Relaxed structures: amorphous SiO2/HfO2 with an oxide layer of 75% Sn and 25% Dy

Each slab has the added oxide between SiO2 below and HfO2 above. Learned potentials melted, quenched and relaxed it. DFT then relaxed only its middle, for up to 12 steps.

A slab (Dy2Hf24O111Si24Sn6), relaxed in r2SCAN:
167
Lattice="10.5 0 0 0 10.5 0 0 0 29" pbc="T T F"
O 1.223 1.496 5.147
O 0.797 4.043 5.14
O 8.543 4.627 5.116
O 10.306 6.548 5.138
O 3.434 2.932 5.431
O 5.775 4.204 5.377
O 0.224 9.252 5.476
Si 10.056 5 5.62
Si 1.808 2.898 5.756
Si 1.114 0.074 5.928
Si 7.151 4.893 5.94
O 6.842 6.506 5.972
O 2.092 7.518 5.968
Si 0.482 7.724 6.02
O 2.669 10.062 5.981
Si 4.738 3.371 6.334
O 4.549 8.046 6.278
Si 3.081 8.616 6.616
Si 5.918 7.465 6.909
O 5.706 2.26 7.104
O 0.391 0.531 7.296
O 10.038 4.964 7.251
O 1.788 3.089 7.393
O 7.397 4.171 7.387
O 6.677 8.809 7.391
O 8.363 1.619 7.481
O 4.088 4.281 7.53
O 0.072 7.45 7.596
Si 7.131 2.637 7.871
Si 9.507 0.617 8.104
O 5.611 6.534 8.201
O 2.691 8.867 8.181
O 8.942 9.605 8.209
Si 2.647 4.184 8.266
O 1.87 5.605 8.255
Si 0.286 5.98 8.276
Si 7.537 9.067 8.736
O 7.297 2.618 9.499
O 9.664 1.266 9.594
O 7.461 7.722 9.625
O 2.758 3.528 9.707
O 10.149 6.034 9.733
Si 6.071 6.83 9.709
Si 3.403 8.655 9.695
O 6.689 10.168 9.732
O 4.724 7.731 10.07
O 4.005 10.112 10.129
Si 8.671 2.318 10.335
O 9.485 3.693 10.602
O 6.379 5.583 10.617
O 2.32 7.978 10.74
Si 5.47 10.43 10.815
Si 10.173 5.078 11.022
Si 2.586 3.992 11.227
O 5.33 1.464 11.396
O 1.228 4.86 11.431
O 3.746 5.098 11.526
O 8.3 1.757 11.811
O 2.585 2.652 12.112
Sn 3.016 6.878 12.23
O 5.623 9.568 12.209
O 9.492 5.834 12.265
Dy 5.94 5.111 12.591
O 4.995 7.097 12.761
Sn 4.194 1.923 12.937
Si 8.726 2.435 13.211
O 8.046 3.948 13.225
O 10.345 2.605 13.347
Si 5.023 8.627 13.378
O 3.337 8.753 13.458
O 4.69 3.659 13.74
Si 8.812 5.375 13.66
O 1.263 0.412 13.773
O 2.554 5.93 13.86
O 7.451 6.252 13.901
O 8.077 1.649 14.442
Si 0.818 1.83 14.432
O 0.362 7.916 14.369
O 4.387 0.734 14.466
Sn 1.778 9.239 14.704
O 5.821 8.635 14.765
O 2.211 2.603 14.926
O 9.766 5.222 14.912
Hf 3.5 4.763 15.153
O 5.148 5.792 15.546
Sn 6.695 7.063 15.636
O 10.35 1.678 15.73
Si 8.765 1.254 15.886
Hf 0.304 6.665 15.951
O 8.654 10.157 16.013
Sn 3.533 1.442 16.105
O 8.625 7.302 16.245
O 1.81 5.099 16.298
O 2.003 7.984 16.308
O 2.174 10.494 16.354
O 4.213 3.284 16.593
O 8.129 2.124 17.089
O 6.554 7.869 17.514
Hf 8.668 8.936 17.555
O 0.01 7.899 17.708
O 4.313 0.601 17.789
O 10.461 5.468 17.987
Hf 1.609 9.174 17.977
Dy 8.884 3.901 18.136
O 6.885 5.058 18.054
Hf 1.759 4.395 18.228
O 3.596 5.616 18.162
O 10.357 10.315 18.158
O 7.114 10.241 18.251
Hf 5.069 4.161 18.35
O 3.561 8.586 18.416
Sn 5.383 9.29 18.438
O 0.493 2.841 18.46
O 3.184 3.132 19.021
O 5.659 2.521 19.341
O 8.586 7.783 19.395
Hf 7.226 1.223 19.634
Hf 10.432 1.217 19.561
Hf 3.751 1.376 19.626
Hf 7.014 6.494 19.572
Hf 10.371 6.742 19.584
O 8.742 2.497 19.735
Hf 3.491 6.909 19.675
O 1.61 7.896 19.686
O 1.924 0.38 19.796
O 5.423 7.777 19.858
O 1.71 5.369 20.032
O 5.305 0.046 20.124
O 5.256 5.254 20.109
O 8.78 5.328 20.08
O 8.827 0.026 20.193
O 0.043 1.216 21.732
O 3.55 1.212 21.727
O 7.055 1.213 21.727
O 0.053 6.468 21.741
O 3.559 6.467 21.733
O 7.054 6.466 21.736
O 0.05 3.942 21.93
O 3.553 3.939 21.918
O 7.053 3.938 21.927
O 0.048 9.188 21.933
O 3.549 9.187 21.926
O 7.053 9.185 21.928
Hf 1.804 5.058 22.217
Hf 5.303 5.056 22.215
Hf 8.801 5.057 22.223
Hf 1.799 10.305 22.215
Hf 5.302 10.301 22.21
Hf 8.799 10.305 22.216
Hf 0.049 2.47 23.317
Hf 3.551 2.47 23.309
Hf 7.05 2.465 23.313
Hf 0.05 7.721 23.326
Hf 3.552 7.718 23.319
Hf 7.051 7.718 23.323
O 1.799 1.177 23.683
O 5.302 1.173 23.679
O 8.797 1.175 23.69
O 1.804 3.618 23.739
O 5.298 3.615 23.739
O 8.799 3.617 23.747
O 1.809 6.426 23.691
O 5.302 6.423 23.692
O 8.8 6.425 23.698
O 1.8 8.869 23.747
O 5.301 8.867 23.743
O 8.799 8.869 23.751

A slab (Dy2Hf24O111Si24Sn6), relaxed in r2SCAN:
167
Lattice="10.5 0 0 0 10.5 0 0 0 30" pbc="T T F"
O 4.267 8.167 5.5
O 4.216 2.88 5.628
O 5.078 5.465 5.553
O 3.462 0.288 5.742
O 9.48 2.924 5.94
O 1.594 2.156 6.022
O 6.843 3.628 5.992
O 1.657 8.867 6.139
Si 5.203 6.975 6.179
Si 3.259 9.254 6.25
Si 3.172 1.799 6.299
Si 5.261 3.991 6.253
O 6.788 7.422 6.281
O 10.28 0.239 6.375
O 8.656 5.58 6.462
O 9.494 8.159 6.511
Si 0.085 1.847 6.571
Si 8.335 3.964 6.567
Si 8.275 7.118 6.943
Si 0.212 9.227 6.862
O 4.516 6.729 7.619
O 3.715 9.208 7.82
O 3.427 1.845 7.91
O 4.916 3.97 7.865
O 8.313 3.641 8.147
O 0.013 2.103 8.173
O 0.502 9.185 8.481
O 8.092 7.309 8.563
Si 3.869 7.798 8.618
Si 4.4 2.756 8.838
Si 9.313 2.744 9.041
O 2.362 7.375 9.046
O 5.733 1.923 9.234
Si 1.004 8.066 9.525
O 10.398 6.888 9.631
O 8.375 1.584 9.668
O 4.864 8.04 9.86
Si 8.82 7.01 9.96
O 6.577 10.103 10.023
O 10.048 3.788 10.068
Si 6.861 1.221 10.191
O 3.523 3.072 10.192
O 2.084 0.878 10.8
O 8.174 5.757 10.768
Si 5.583 9.117 10.819
O 1.277 8.847 10.903
O 8.689 8.273 10.975
Si 2.608 2.325 11.315
Si 0.309 4.293 11.406
O 1.305 5.607 11.465
O 6.798 1.586 11.734
O 4.501 9.956 11.683
Si 1.334 10.25 11.689
O 1.287 3.096 11.795
O 6.307 8.236 12.011
O 10.322 0.174 12.106
Si 8.238 5.317 12.366
Si 7.883 8.163 12.372
O 9.694 4.58 12.548
O 3.144 7.305 12.486
O 3.377 2.196 12.733
Si 1.809 6.43 12.769
O 7.143 4.346 12.932
O 2.064 10.059 13.116
O 8.213 6.778 13.155
Sn 3.706 9.043 13.201
O 8.283 9.415 13.301
O 0.6 7.314 13.381
Si 9.591 10.388 13.5
Dy 7.196 2.335 13.618
O 2.246 5.372 13.958
O 9.012 1.189 14.223
Si 3.964 2.438 14.182
O 5.231 1.438 14.283
O 4.436 4.003 14.326
Si 3.613 5.301 14.809
O 10.382 9.668 14.756
O 4.393 6.684 14.976
O 4.207 9.444 15.073
Sn 0.106 7.72 15.219
O 3.247 2.039 15.624
O 7.108 1.422 15.934
O 10.224 5.871 16.046
O 8.833 8.11 16.191
Hf 5.141 0.8 16.295
Dy 8.776 10.495 16.266
O 7.574 4.771 16.404
O 3.074 4.943 16.381
O 1.883 7.513 16.374
Hf 4.188 7.972 16.517
O 5.39 2.916 16.866
O 10.439 0.87 17.061
Hf 7.928 6.549 17.143
Sn 1.29 5.648 17.165
O 5.847 7.036 17.341
O 5.36 9.535 17.259
Sn 7.32 3.049 17.364
Sn 3.524 3.168 17.399
O 1.616 3.572 18.02
O 3.932 1.254 18.091
O 9.205 3.366 18.128
O 7.379 1.26 18.395
Sn 0.192 2.063 18.527
O 3.619 7.988 18.644
O 9.197 6.149 18.674
O 7.671 8.194 18.748
O 6.959 4.262 19.121
O 1.48 6.071 19.071
O 3.93 4.23 19.16
Hf 5.692 8.138 19.156
O 1.707 0.982 19.504
O 9.669 0.896 19.876
Hf 8.895 4.326 19.965
O 0.416 8.569 20.034
Hf 3.981 0.917 20.058
Hf 2.311 7.699 20.117
Hf 9.004 7.761 20.129
O 5.553 10.036 20.065
O 0.25 3.574 20.181
O 5.612 6.431 20.224
Hf 7.319 0.886 20.299
Hf 2.105 4.288 20.283
O 5.542 2.182 20.423
Hf 5.519 4.425 20.42
Hf 0.64 0.015 20.79
O 2.8 9.621 20.889
O 3.003 2.608 20.979
O 8.16 2.682 20.959
O 2.939 6.017 21.01
O 8.536 6.041 21.016
O 8.345 9.533 20.952
O 1.627 0.813 22.567
O 6.877 0.81 22.567
O 1.627 4.311 22.569
O 6.875 4.312 22.569
O 1.627 7.812 22.566
O 6.878 7.808 22.566
O 4.155 0.812 22.768
O 9.407 0.809 22.767
O 4.155 4.315 22.767
O 9.405 4.306 22.768
O 4.156 7.812 22.765
O 9.406 7.809 22.765
Hf 3.045 2.563 23.052
Hf 8.294 2.558 23.053
Hf 3.044 6.064 23.052
Hf 8.295 6.058 23.051
Hf 3.045 9.561 23.052
Hf 8.295 9.56 23.052
Hf 0.383 0.807 24.154
Hf 5.63 0.81 24.154
Hf 0.381 4.306 24.154
Hf 5.63 4.312 24.155
Hf 0.38 7.808 24.153
Hf 5.632 7.81 24.153
O 1.678 2.559 24.525
O 6.925 2.559 24.523
O 1.679 6.062 24.525
O 6.929 6.063 24.526
O 1.678 9.559 24.525
O 6.927 9.563 24.523
O 4.484 2.564 24.58
O 9.737 2.557 24.579
O 4.487 6.064 24.579
O 9.738 6.058 24.576
O 4.487 9.56 24.578
O 9.737 9.558 24.578

A slab (Dy2Hf24O111Si24Sn6), relaxed in r2SCAN:
167
Lattice="10.5 0 0 0 10.5 0 0 0 29" pbc="T T F"
O 6.141 0.869 5.089
O 4.824 8.987 5.21
O 6.362 3.542 5.316
O 5.346 5.989 5.267
O 8.602 1.873 5.376
O 3.577 0.885 5.709
Si 7.016 2.098 5.716
Si 4.957 0.007 5.817
O 0.947 1.643 5.85
O 10.083 3.88 5.839
O 1.465 5.712 5.943
O 9.335 6.486 5.9
Si 5.143 7.518 5.877
Si 9.977 2.309 6.185
Si 5.979 4.816 6.245
Si 10.425 5.354 6.395
O 6.708 7.78 6.357
Si 2.174 0.802 6.53
O 1.809 9.721 6.502
O 3.753 7.246 6.74
Si 7.979 6.825 6.775
O 7.331 5.355 6.965
Si 2.366 6.455 7.094
O 6.782 2.084 7.329
O 5.356 10.391 7.415
O 5.014 4.557 7.526
O 1.222 7.476 7.639
O 9.706 1.882 7.731
Si 1.21 9.049 7.849
O 10.347 5.186 8.011
O 2.41 1.189 8.126
O 8.545 7.534 8.095
O 10.334 9.829 8.125
Si 6.513 0.741 8.186
O 2.702 5.34 8.221
O 7.905 10.429 8.204
Si 9.359 0.531 8.566
Si 4.13 4.897 8.842
O 2.072 9.429 9.207
Si 2.404 0.484 9.578
Si 10.295 5.065 9.608
O 4.662 6.232 9.562
O 6.189 0.897 9.734
Si 8.424 7.312 9.714
O 10.455 3.504 9.94
O 4.163 3.675 9.905
O 8.909 5.793 10.045
O 9.372 1.04 10.095
O 6.891 7.298 10.179
O 3.759 0.601 10.387
O 1.366 1.285 10.543
O 0.875 5.911 10.499
O 9.166 8.459 10.619
Si 10.457 2.09 10.705
Si 5.718 6.393 10.761
Si 5.222 0.742 11.011
O 6.04 4.872 11.298
Si 4.936 3.656 11.358
O 5.478 2.184 11.73
O 5.06 7.226 11.957
O 5.481 9.935 11.951
Si 0.796 6.301 12.074
O 10.111 2.471 12.218
Si 9.535 8.781 12.207
O 3.042 8.939 12.189
O 0.372 7.833 12.413
O 3.886 3.984 12.52
Si 4.598 8.667 12.531
O 10.395 10.202 12.578
O 2.291 6.089 12.651
O 10.219 5.412 12.901
O 8.254 8.746 13.15
Sn 1.823 10.023 13.292
O 3.279 0.906 13.519
Si 3.041 4.942 13.479
Sn 9.673 1.505 13.821
O 1.879 3.884 14.067
O 4.879 8.343 14.135
O 8.096 0.779 14.601
O 3.99 5.539 14.633
O 0.898 0.985 14.653
Sn 0.141 4.882 14.729
O 9.49 3.212 14.927
O 2.314 8.933 14.916
Sn 2.606 2.055 14.986
O 6.9 4.828 15.091
Sn 5.736 6.412 15.105
Sn 7.933 9.356 15.192
O 9.812 8.634 15.347
O 1.429 6.22 15.467
O 7.028 7.703 15.76
Hf 4.256 9.488 15.775
O 6.01 10.318 15.779
Hf 0.928 8.136 16.125
O 3.172 0.562 16.249
O 3.091 3.245 16.382
Hf 8.028 3.899 16.388
O 9.595 5.27 16.4
Dy 2.919 5.218 17.029
O 4.945 6.268 16.961
O 8.35 10.104 17.18
Dy 6.637 1.043 17.488
O 6.335 3.28 17.491
O 4.009 8.89 17.633
O 1.056 9.626 17.623
O 8.643 2.248 17.72
O 0.932 7.092 17.884
O 1.049 1.625 18.041
Hf 9.867 0.386 18.238
O 8.004 5.043 18.2
Hf 2.732 0.464 18.277
O 1.243 4.482 18.33
O 4.626 1.112 18.368
Hf 5.97 5.427 18.537
Hf 10.069 5.629 18.471
O 4.157 4.482 18.763
Hf 4.79 2.772 19.554
Hf 0.93 2.948 19.571
Hf 8.051 3.159 19.593
Hf 4.229 8.203 19.583
Hf 0.935 8.357 19.56
O 5.892 7.016 19.709
O 9.969 9.618 19.681
O 2.709 9.62 19.801
O 6.598 1.626 19.877
O 2.809 1.986 19.923
O 9.793 4.195 19.873
O 2.826 6.969 19.919
O 9.776 1.7 19.963
O 10.044 6.884 20
O 6.339 4.164 20.075
O 1.091 2.862 21.66
O 4.585 2.864 21.659
O 8.093 2.861 21.657
O 1.09 8.111 21.655
O 4.585 8.114 21.655
O 8.092 8.112 21.653
O 4.593 0.339 21.849
O 8.095 5.586 21.845
O 1.094 0.335 21.85
O 8.094 0.337 21.851
O 1.095 5.584 21.851
O 4.592 5.588 21.85
Hf 2.842 1.456 22.143
Hf 6.344 1.454 22.141
Hf 9.845 1.453 22.143
Hf 2.843 6.705 22.142
Hf 6.345 6.703 22.137
Hf 9.845 6.703 22.138
Hf 1.094 4.118 23.244
Hf 4.593 4.121 23.242
Hf 8.095 4.12 23.238
Hf 1.093 9.367 23.24
Hf 4.592 9.37 23.24
Hf 8.094 9.366 23.238
O 2.842 2.829 23.615
O 6.342 2.829 23.609
O 9.844 2.826 23.613
O 2.841 8.078 23.611
O 6.343 8.077 23.605
O 9.842 8.075 23.608
O 2.844 0.02 23.669
O 6.343 0.018 23.668
O 9.844 0.016 23.67
O 2.846 5.271 23.672
O 6.346 5.269 23.665
O 9.842 5.269 23.667

A slab (Dy2Hf24O111Si24Sn6), relaxed in r2SCAN:
167
Lattice="10.5 0 0 0 10.5 0 0 0 29" pbc="T T F"
O 1.266 4.502 5.173
O 9.204 5.132 5.35
O 0.423 7.21 5.281
O 2.024 1.841 5.498
O 6.231 4.824 5.538
O 7.524 7.031 5.606
O 1.295 9.807 5.566
Si 0.225 5.643 5.737
O 9.134 9.117 5.721
O 6.347 9.361 5.688
O 3.734 3.728 5.882
Si 7.704 5.474 5.944
Si 2.143 3.384 6.002
Si 0.193 8.676 6.006
O 3.873 10.435 6.09
Si 2.305 0.413 6.232
Si 7.675 8.526 6.168
Si 4.957 4.532 6.566
Si 5.14 9.681 6.763
O 4.251 5.845 7.204
O 0.579 5.734 7.331
O 1.551 3.405 7.544
O 7.866 5.01 7.493
O 4.654 8.32 7.502
O 0.396 8.59 7.598
O 2.048 0.667 7.815
O 5.615 3.677 7.783
O 7.579 8.41 7.793
O 5.914 10.472 7.965
O 7.849 2.363 8.232
Si 7.139 3.821 8.312
Si 4.088 7.032 8.292
Si 1.022 4.642 8.456
O 2.556 7.418 8.642
Si 7.001 9.549 8.788
O 10.334 1.396 8.943
Si 1.189 8.236 8.946
Si 1.3 0.751 9.22
O 8.271 10.437 9.165
Si 8.761 1.455 9.259
O 2.272 4.559 9.546
O 10.246 4.75 9.503
O 4.952 6.68 9.609
O 1.332 9.69 9.726
O 6.913 4.155 9.874
O 0.351 7.267 9.933
O 2.08 1.84 10.134
O 4.392 3.09 10.103
O 6.299 9.094 10.161
Si 2.804 3.256 10.425
Si 10.167 5.979 10.639
O 8.561 1.927 10.776
Si 5.692 3.676 10.83
Si 4.846 6.489 11.209
O 8.796 6.31 11.356
O 3.324 6.77 11.638
O 5.334 5.017 11.67
Si 5.982 9.021 11.731
O 6.278 2.593 11.871
O 0.634 5.416 11.91
O 2.695 3.615 12
O 5.949 7.393 12.035
Si 7.883 2.464 12.116
O 4.6 9.678 12.171
O 8.478 3.909 12.529
O 0.195 2.21 12.604
O 7.212 9.555 12.635
Sn 2.637 5.389 12.836
O 2.218 0.447 13.027
Sn 10.385 4.028 13.227
Dy 7.797 6.128 13.277
O 8.035 1.436 13.356
Si 1.024 1.304 13.689
Si 7.228 0.135 13.835
Sn 3.806 10.251 13.911
O 4.11 5.603 14.079
O 5.719 0.49 14.346
O 1.36 5.065 14.328
O 8.851 7.615 14.441
O 0.01 0.437 14.589
O 1.683 2.461 14.643
O 9.369 4.911 14.732
O 3.237 8.511 14.668
O 6.79 4.737 14.869
O 7.982 10.034 15.152
Sn 4.973 4.894 15.651
Si 8.312 8.445 15.688
O 3.62 0.624 15.791
O 4.349 3.063 16.014
O 7.465 2.009 16.109
O 6.933 7.687 16.12
O 9.89 2.912 16.185
Hf 0.514 5.208 16.174
Hf 9.528 0.937 16.255
Hf 8.119 3.946 16.284
Hf 2.452 2.211 16.416
Hf 5.587 1.256 16.472
Sn 2.974 8.036 16.508
O 4.387 6.585 16.69
O 1.52 6.743 16.915
O 9.255 8.955 16.927
O 1.042 0.833 17.124
O 9.301 5.528 17.214
O 1.695 4.024 17.255
O 5.646 9.979 17.339
O 6.259 4.886 17.434
Sn 6.135 6.921 17.768
O 2.361 8.975 18.135
O 8.974 0.673 18.223
O 5.528 2.034 18.259
O 8.315 3.504 18.446
O 2.902 2.105 18.504
O 7.81 7.44 18.762
Hf 1.822 0.419 18.971
O 4.894 7.84 18.976
Hf 9.036 9.143 19.011
Hf 9.033 5.833 19.178
Hf 1.969 3.706 19.313
Hf 5.415 9.716 19.272
Hf 6.257 3.448 19.378
O 10.266 7.491 19.352
Dy 1.881 7.183 19.508
Hf 9.069 2.069 19.633
O 0.596 2.193 19.66
O 0.412 5.067 19.768
O 3.384 5.074 19.767
O 7.325 9.956 19.848
O 7.226 5.209 19.929
O 0.203 10.105 19.861
O 3.668 10.44 19.884
O 7.237 2.14 20.355
O 5.51 3.644 21.482
O 9.007 3.648 21.48
O 2.007 3.653 21.479
O 2.002 8.899 21.479
O 5.508 8.895 21.484
O 8.998 8.898 21.483
O 2.007 0.923 21.681
O 5.507 0.92 21.688
O 9.005 0.923 21.683
O 2.005 6.175 21.665
O 5.504 6.169 21.673
O 9.002 6.173 21.669
Hf 0.253 5.058 21.957
Hf 3.753 5.056 21.963
Hf 7.254 5.053 21.963
Hf 0.254 10.309 21.968
Hf 3.755 10.309 21.975
Hf 7.256 10.306 21.976
Hf 2.007 2.394 23.065
Hf 5.509 2.391 23.069
Hf 9.009 2.394 23.067
Hf 2.003 7.639 23.058
Hf 5.505 7.636 23.063
Hf 9.003 7.637 23.061
O 0.256 3.683 23.43
O 3.754 3.682 23.435
O 7.259 3.681 23.438
O 0.25 8.928 23.433
O 3.75 8.927 23.437
O 7.253 8.925 23.443
O 0.258 1.243 23.496
O 3.756 1.242 23.502
O 7.258 1.24 23.504
O 0.255 6.487 23.485
O 3.751 6.487 23.489
O 7.254 6.485 23.489

A slab (Dy2Hf24O111Si24Sn6), relaxed in r2SCAN:
167
Lattice="10.5 0 0 0 10.5 0 0 0 29" pbc="T T F"
O 4.432 2.27 5.024
O 1.666 3.479 5.141
O 6.175 0.134 5.31
O 7.003 2.709 5.442
O 9.395 3.806 5.369
O 8.606 9.774 5.693
Si 5.783 1.675 5.752
Si 3.135 2.977 5.758
O 7.207 5.324 5.984
O 6.801 7.912 5.966
O 0.163 8.031 6.016
Si 0.353 3.848 6.093
Si 7.929 3.869 6.095
Si 7.053 9.508 6.136
O 0.58 0.2 6.25
O 3.737 4.37 6.323
Si 10.016 9.482 6.433
O 2.503 6.864 6.469
O 0.433 5.36 6.71
O 2.725 1.775 6.763
Si 6.63 6.561 6.871
Si 0.928 6.899 6.922
Si 3.577 5.791 7.068
O 0.365 2.667 7.239
O 5.041 6.431 7.16
Si 1.262 1.297 7.253
O 5.627 1.62 7.386
O 8.175 3.65 7.682
O 6.676 9.743 7.709
O 9.646 9.429 8.001
O 7.392 6.573 8.316
Si 6.426 0.661 8.444
O 2.892 5.455 8.5
O 0.65 7.372 8.478
O 1.536 0.612 8.681
O 7.923 1.244 8.706
Si 7.845 2.826 8.998
Si 10.267 8.558 9.215
O 6.314 3.079 9.417
Si 7.741 6.956 9.841
O 5.697 0.352 9.886
O 4.891 5.122 9.915
Si 3.415 5.808 9.986
O 9.081 7.821 9.995
Si 1.16 0.546 10.24
O 8.712 3.137 10.276
O 6.493 7.833 10.316
O 0.447 9.573 10.313
O 3.857 2.708 10.395
Si 5.187 3.626 10.379
O 3.843 7.337 10.363
O 0.43 1.971 10.569
O 7.988 5.672 10.836
O 2.445 5.149 11.088
O 2.42 0.627 11.246
Si 5.182 7.674 11.234
Si 9.729 2.642 11.407
Si 5.649 0.099 11.51
Si 3.355 1.875 11.718
O 5.707 3.789 11.9
O 5.032 9.137 11.897
O 7.099 0.321 12.162
O 9.786 4.078 12.234
O 4.683 1.15 12.281
Si 8.683 5.307 12.26
O 5.594 6.507 12.307
O 9.373 1.478 12.443
O 2.692 2.883 12.816
Si 5.884 5.037 12.901
O 9.428 6.574 12.911
Sn 2.755 4.863 13.022
O 3.108 6.815 13.107
Si 8.14 0.844 13.295
O 7.455 4.951 13.351
O 4.724 4.773 14.043
O 7.551 2.114 14.148
O 8.584 10.155 14.251
O 1.403 5.051 14.554
Hf 10.338 6.536 14.621
O 1.002 8.093 14.582
Sn 2.892 7.816 14.73
O 3.79 9.514 15.076
O 9.526 4.733 15.45
Sn 8.225 3.233 15.583
Dy 4.478 4.481 16.247
O 9.487 7.407 16.199
Dy 8.338 9.359 16.175
O 9.969 2.343 16.252
Hf 0.85 3.908 16.273
O 3.191 6.641 16.314
O 2.715 3.188 16.359
O 6.454 3.484 16.395
O 6.452 8.164 16.388
Sn 5.111 9.671 16.469
O 6.578 0.489 16.648
O 0.82 5.442 17.717
O 8.815 0.12 17.928
O 4.31 0.491 17.899
O 1.214 0.539 18.15
Hf 6.323 1.982 18.118
O 4.602 3.058 18.108
O 8.054 5.723 18.105
O 4.803 5.766 18.082
O 4.557 8.419 18.052
O 8.203 2.801 18.168
O 0.997 3.011 18.195
Sn 9.839 6.958 18.166
O 1.084 8.067 18.188
Sn 9.933 1.726 18.333
Hf 2.908 7.203 18.319
O 8.245 8.197 18.311
Hf 2.808 1.967 18.37
Hf 6.453 7.204 18.393
Hf 8.123 4.449 19.659
Hf 1.027 4.519 19.682
Hf 4.67 4.523 19.686
Hf 1.098 9.686 19.666
Hf 8.259 9.73 19.692
Hf 4.598 9.873 19.669
O 6.377 0.765 19.831
O 6.374 3.444 19.792
O 2.843 3.475 19.795
O 2.905 8.713 19.84
O 6.346 8.722 19.776
O 2.823 5.993 19.94
O 9.861 3.455 19.972
O 9.969 6.003 19.993
O 3.002 0.816 20.097
O 9.888 0.754 20.128
O 6.36 6.005 20.117
O 9.926 8.71 20.065
O 1.145 4.913 21.741
O 4.644 4.916 21.738
O 8.153 4.915 21.74
O 1.146 10.164 21.739
O 4.647 10.168 21.739
O 8.154 10.163 21.74
O 1.145 2.192 21.936
O 4.642 2.195 21.933
O 8.143 2.192 21.938
O 1.142 7.442 21.939
O 4.642 7.443 21.936
O 8.139 7.441 21.938
Hf 2.893 1.08 22.223
Hf 6.392 1.082 22.224
Hf 9.894 1.079 22.223
Hf 2.891 6.331 22.225
Hf 6.39 6.33 22.226
Hf 9.891 6.329 22.226
Hf 1.145 3.665 23.325
Hf 4.643 3.666 23.323
Hf 8.146 3.665 23.324
Hf 1.143 8.916 23.325
Hf 4.643 8.917 23.325
Hf 8.143 8.915 23.325
O 2.895 2.52 23.749
O 6.391 2.521 23.749
O 9.895 2.519 23.747
O 2.893 4.962 23.697
O 6.394 4.96 23.695
O 9.895 4.96 23.7
O 9.89 7.769 23.75
O 2.892 10.211 23.696
O 6.395 10.21 23.694
O 9.895 10.209 23.697
O 2.893 7.771 23.75
O 6.389 7.769 23.752
